Relaxed structures: R-3m NaHoS2(10-14) on Pa-3 PtP2(100)

2 cells of NaHoS2(10-14) on 2 of PtP2(100), with [1-210] along [011]; the film is strained by +2.7% and +1.4% in the plane and −0.7% along its normal. The learned potential PET-MAD placed the film on the substrate, for up to three pairs of terminations. DFT then relaxed up to 6 Å on each side of the interface, with the rest of the substrate held and the rest of the film rigid, and the same atoms of each slab alone.

The strained slab of R-3m NaHoS2(10-14) alone (14 Ho, 14 Na and 28 S atoms), relaxed in r2SCAN+rVV10:
56
Lattice="5.7128 5.7128 0 -5.7128 5.7128 0 0 0 30.24" pbc="T T F"
S -0.013 2.996 6.67
S 2.844 5.853 6.67
S -2.591 5.575 6.832
Na -5.633 5.763 6.752
S 0.265 8.431 6.832
Na -2.773 8.618 6.752
Ho -2.676 2.803 6.946
Ho 0.18 5.659 6.946
Na 0.166 2.82 9.527
S -2.81 2.936 9.546
Ho -2.727 5.709 9.539
Na 3.022 5.677 9.527
S 0.047 5.792 9.546
Ho 0.13 8.566 9.539
S -5.46 5.588 9.619
S -2.604 8.444 9.619
Na -2.667 2.799 12.341
Ho -5.524 5.654 12.341
S -2.775 5.746 12.278
Na 0.189 5.655 12.341
Ho -2.668 8.511 12.341
S 0.082 8.602 12.278
S 0.298 2.711 12.404
S 3.154 5.567 12.404
Ho 0.226 2.76 15.121
Na -2.63 5.618 15.121
Ho 3.083 5.617 15.121
S -5.593 5.708 15.058
Na 0.227 8.474 15.121
S -2.737 8.565 15.058
S -2.521 2.673 15.184
S 0.335 5.529 15.184
S 0.157 2.814 17.837
S 3.013 5.671 17.837
Ho -2.592 2.723 17.901
Na -5.448 5.58 17.9
Ho 0.264 5.579 17.901
Na -2.592 8.437 17.9
S -2.483 5.492 17.963
S 0.373 8.348 17.963
S -2.646 2.785 20.64
S 0.211 5.641 20.64
Na 0.287 2.705 20.725
S -5.319 5.457 20.707
Ho -2.537 5.53 20.72
Na 3.143 5.562 20.725
S -2.463 8.313 20.707
Ho 0.319 8.386 20.72
Ho -5.46 5.595 23.335
Ho -2.604 8.452 23.335
S -2.674 5.667 23.439
S 0.183 8.524 23.439
Na -2.501 2.638 23.506
Na 0.355 5.494 23.506
S 0.439 2.552 23.605
S 3.295 5.409 23.605
